Relaxed structures from a DFT study of gaseous SiMe3(CH2tBu); name: trimethyl(neopentyl)silane

They can include metastable forms and fragments. An ion may have rearranged or come apart. Learned potentials proposed many of the starting structures.

The neutral form of SiMe3(CH2tBu) (8 C, 20 H and 1 Si atoms, singlet), relaxed in ωB97X-D3(BJ):
29
pbc="F F F"
Si -0.612 -1.254 0.416
C -2.276 -2.07 0.114
H -2.3 -3.089 0.532
H -3.091 -1.494 0.582
H -2.493 -2.143 -0.964
C -0.295 -1.257 2.267
H -1.044 -0.643 2.794
H 0.701 -0.868 2.525
H -0.368 -2.283 2.662
C 0.71 -2.288 -0.424
H 0.65 -3.325 -0.056
H 0.573 -2.313 -1.517
H 1.726 -1.92 -0.216
C -0.036 2.856 -0.718
C 0.451 1.414 -0.496
C 1.404 1.393 0.708
C 1.207 0.956 -1.753
C -0.775 0.506 -0.246
H -0.553 3.241 0.176
H 0.807 3.532 -0.94
H -0.742 2.906 -1.563
H 0.877 1.662 1.638
H 2.23 2.109 0.566
H 1.851 0.395 0.848
H 2.062 1.621 -1.957
H 0.547 0.974 -2.636
H 1.596 -0.067 -1.643
H -1.444 1.006 0.48
H -1.365 0.445 -1.179

The cation of SiMe3(CH2tBu) (8 C, 20 H and 1 Si atoms, charge +1, doublet), relaxed in ωB97X-D3(BJ):
29
pbc="F F F"
Si -0.122 -1.645 0.162
C 1.392 -1.78 -0.878
H 1.694 -2.843 -0.82
H 1.206 -1.549 -1.937
H 2.233 -1.177 -0.508
C -1.583 -2.588 -0.453
H -1.744 -2.459 -1.533
H -2.506 -2.33 0.087
H -1.382 -3.66 -0.271
C 0.128 -1.716 1.986
H 0.381 -2.766 2.226
H 0.955 -1.087 2.34
H -0.787 -1.466 2.543
C -0.975 2.72 -0.125
C 0.041 1.515 -0.181
C 0.927 1.569 1.07
C 0.868 1.632 -1.465
C -0.91 0.364 -0.198
H -1.565 2.717 0.802
H -0.37 3.64 -0.153
H -1.654 2.725 -0.99
H 0.338 1.458 1.994
H 1.447 2.537 1.116
H 1.698 0.784 1.044
H 1.4 2.595 -1.48
H 0.229 1.588 -2.362
H 1.624 0.839 -1.536
H -1.568 0.247 0.679
H -1.395 0.134 -1.158

The neutral form of SiMe2(CH2tBu) (7 C, 17 H and 1 Si atoms, doublet), relaxed in ωB97X-D3(BJ):
25
pbc="F F F"
Si -0.24 0.749 -1.459
C -1.766 -0.099 -2.163
H -1.782 -1.177 -1.946
H -2.676 0.348 -1.724
H -1.821 0.032 -3.255
C -0.297 2.574 -1.914
H -1.179 3.052 -1.451
H -0.37 2.715 -3.003
H 0.599 3.106 -1.559
C 2.052 -0.546 0.728
C 0.55 -0.631 1.035
C 0.345 -0.633 2.558
C -0.016 -1.931 0.448
C -0.174 0.591 0.426
H 2.49 0.371 1.156
H 2.231 -0.531 -0.36
H 2.591 -1.409 1.152
H -0.724 -0.717 2.813
H 0.728 0.298 3.008
H 0.873 -1.479 3.028
H -1.106 -1.997 0.602
H 0.447 -2.812 0.923
H 0.18 -1.996 -0.636
H 0.288 1.515 0.817
H -1.224 0.606 0.776

The cation of SiMe2(CH2tBu) (7 C, 17 H and 1 Si atoms, charge +1, singlet), relaxed in ωB97X-D3(BJ):
25
pbc="F F F"
Si -1.306 -0.481 -0.508
C -1.117 -1.229 -2.168
H -0.125 -1.667 -2.341
H -1.352 -0.505 -2.965
H -1.867 -2.04 -2.245
C -2.862 0.43 -0.196
H -2.815 1.049 0.712
H -3.152 1.051 -1.058
H -3.665 -0.318 -0.051
C 1.68 0.536 2
C 1.045 0.17 0.655
C 0.463 1.433 -0.01
C 2.094 -0.46 -0.271
C -0.144 -0.827 0.874
H 2.519 1.235 1.854
H 0.95 1.014 2.673
H 2.071 -0.362 2.501
H -0.033 1.201 -0.998
H 1.236 2.161 -0.3
H -0.271 1.948 0.631
H 1.68 -0.719 -1.259
H 2.928 0.239 -0.437
H 2.506 -1.378 0.175
H -0.663 -0.609 1.822
H 0.2 -1.872 0.909

The anion of SiMe2(CH2tBu) (7 C, 17 H and 1 Si atoms, charge -1, singlet), relaxed in ωB97X-D3(BJ):
25
pbc="F F F"
Si 0.07 0.666 -1.698
C -1.678 -0.091 -2.117
H -1.698 -1.191 -2.017
H -2.478 0.324 -1.469
H -1.941 0.141 -3.165
C -0.453 2.535 -1.849
H -1.35 2.771 -1.239
H -0.684 2.791 -2.899
H 0.363 3.206 -1.524
C 2.104 -0.653 0.806
C 0.58 -0.62 0.997
C 0.271 -0.544 2.503
C -0.022 -1.915 0.431
C -0.014 0.601 0.262
H 2.571 0.245 1.247
H 2.347 -0.662 -0.269
H 2.55 -1.543 1.288
H -0.819 -0.547 2.679
H 0.677 0.386 2.937
H 0.709 -1.398 3.054
H -1.122 -1.907 0.519
H 0.362 -2.804 0.966
H 0.229 -2.014 -0.638
H 0.502 1.509 0.633
H -1.078 0.715 0.563
